Relaxed surfaces of LaAuPt4 (F-43m)

Miller indices refer to the conventional cell with roughly a = 7.7 Å. A slab's termination, or an adsorbate's site, needn't be the most stable one. Unless it was free, the lattice is the bulk crystal's, which may come from another functional.

A (111) slab (2 Au, 2 La and 8 Pt atoms), relaxed in RPBE with the first 6 atoms held:
12
Lattice="5.4691 0 0 -2.7346 4.7364 0 0 0 22.8992" pbc="T T F"
Au 2.735 1.579 6.703
Pt 0 3.158 7.128
La 0 0 7.66
Pt 2.735 0.008 9.364
Pt 1.374 2.364 9.364
Pt 4.095 2.364 9.364
Au 0 0 10.932
Pt 2.735 1.579 11.521
La 0 3.158 12.174
Pt 1.356 0.783 13.68
Pt 4.113 0.783 13.68
Pt 2.735 3.171 13.68

A (111) slab (2 Au, 2 La and 8 Pt atoms), relaxed in RPBE with the first 6 atoms held:
12
Lattice="5.4691 0 0 -2.7346 4.7364 0 0 0 22.8992" pbc="T T F"
Pt 1.355 0.782 6.668
Pt 4.114 0.782 6.668
Pt 2.735 3.171 6.668
La 0 3.158 8.247
Pt 2.735 1.579 8.814
Au 0 0 9.364
Pt 2.735 0.004 10.982
Pt 1.37 2.366 10.982
Pt 4.099 2.366 10.982
La 0 0 12.707
Pt 0 3.158 13.226
Au 2.735 1.579 13.662

A (111) slab with O added as an adsorbate (6 Au, 6 La, 1 O and 24 Pt atoms), relaxed in RPBE with the first 18 atoms held:
37
Lattice="0 9.4728 0 -8.2037 4.7364 0 0 0 22.8992" pbc="T T F"
Pt -1.355 0.782 6.668
Pt -2.735 3.171 6.668
Pt -6.848 5.519 6.668
Pt -4.09 5.519 6.668
Pt -1.379 5.519 6.668
Pt -5.469 7.908 6.668
Pt 0 7.908 6.668
Pt -6.824 10.255 6.668
Pt -4.114 10.255 6.668
La -5.469 3.158 8.247
La 0 3.158 8.247
La -2.735 7.894 8.247
Pt -2.735 1.579 8.814
Pt -5.469 6.315 8.814
Pt 0 6.315 8.814
Au 0 0 9.364
Au -2.735 4.736 9.364
Au -5.469 9.473 9.364
Pt -4.095 2.377 10.943
Pt -6.844 7.119 10.928
Pt -4.115 7.1 10.934
Pt -1.373 2.376 10.99
Pt -5.496 4.738 10.995
Pt -0.057 4.749 11.036
Pt -1.373 7.109 11.011
Pt -2.682 9.475 11.039
Pt -6.857 11.844 10.968
La -5.461 9.452 12.672
La -2.764 4.752 12.753
La -8.1 4.799 12.972
Pt -2.95 7.727 13.232
Pt -8.093 7.862 13.2
Pt -5.433 12.473 13.2
Au -8.115 11.04 13.631
Au -2.921 11.076 13.666
Au -5.216 6.67 14.179
O -7.412 6.323 14.456

A (111) slab with O added as an adsorbate (6 Au, 6 La, 1 O and 24 Pt atoms), relaxed in RPBE with the first 18 atoms held:
37
Lattice="0 9.4728 0 -8.2037 4.7364 0 0 0 22.8992" pbc="T T F"
Pt -1.355 0.782 6.668
Pt -2.735 3.171 6.668
Pt -6.848 5.519 6.668
Pt -4.09 5.519 6.668
Pt -1.379 5.519 6.668
Pt -5.469 7.908 6.668
Pt 0 7.908 6.668
Pt -6.824 10.255 6.668
Pt -4.114 10.255 6.668
La -5.469 3.158 8.247
La 0 3.158 8.247
La -2.735 7.894 8.247
Pt -2.735 1.579 8.814
Pt -5.469 6.315 8.814
Pt 0 6.315 8.814
Au 0 0 9.364
Au -2.735 4.736 9.364
Au -5.469 9.473 9.364
Pt -1.361 2.351 10.947
Pt -6.843 7.087 10.947
Pt -5.514 4.726 10.999
Pt 0 4.721 10.999
Pt -4.115 7.085 10.958
Pt -1.376 7.065 11.005
Pt -2.69 9.463 10.999
Pt -6.828 11.801 11.005
Pt -4.089 11.821 10.958
La -2.668 4.64 12.706
La -5.535 9.376 12.706
La 0 0 13.029
Pt -5.325 3.116 13.21
Pt 0 3.106 13.184
Pt -2.879 7.852 13.21
Au 0 6.244 13.637
Au -5.017 6.09 13.927
Au -3.187 10.827 13.927
O 0 1.613 14.493

A (111) slab (6 Au, 6 La and 24 Pt atoms), relaxed in RPBE with the first 18 atoms held:
36
Lattice="0 9.4728 0 -8.2037 4.7364 0 0 0 22.8992" pbc="T T F"
Pt -1.355 0.782 6.668
Pt -2.735 3.171 6.668
Pt -6.848 5.519 6.668
Pt -4.09 5.519 6.668
Pt -1.379 5.519 6.668
Pt -5.469 7.908 6.668
Pt 0 7.908 6.668
Pt -6.824 10.255 6.668
Pt -4.114 10.255 6.668
La -5.469 3.158 8.247
La 0 3.158 8.247
La -2.735 7.894 8.247
Pt -2.735 1.579 8.814
Pt -5.469 6.315 8.814
Pt 0 6.315 8.814
Au 0 0 9.364
Au -2.735 4.736 9.364
Au -5.469 9.473 9.364
Pt -4.097 2.372 10.977
Pt -1.371 2.371 10.975
Pt -5.469 4.746 10.986
Pt 0.001 4.745 10.987
Pt -6.832 7.108 10.979
Pt -4.106 7.108 10.978
Pt -1.364 7.107 10.975
Pt -2.735 9.481 10.987
Pt -6.84 11.844 10.978
La 0 0.006 12.706
La -2.735 4.742 12.706
La -5.469 9.477 12.706
Pt -0.007 3.142 13.222
Pt -2.728 7.88 13.221
Pt -5.469 12.619 13.222
Au -2.731 1.601 13.651
Au -5.47 6.333 13.651
Au 0.001 6.338 13.651
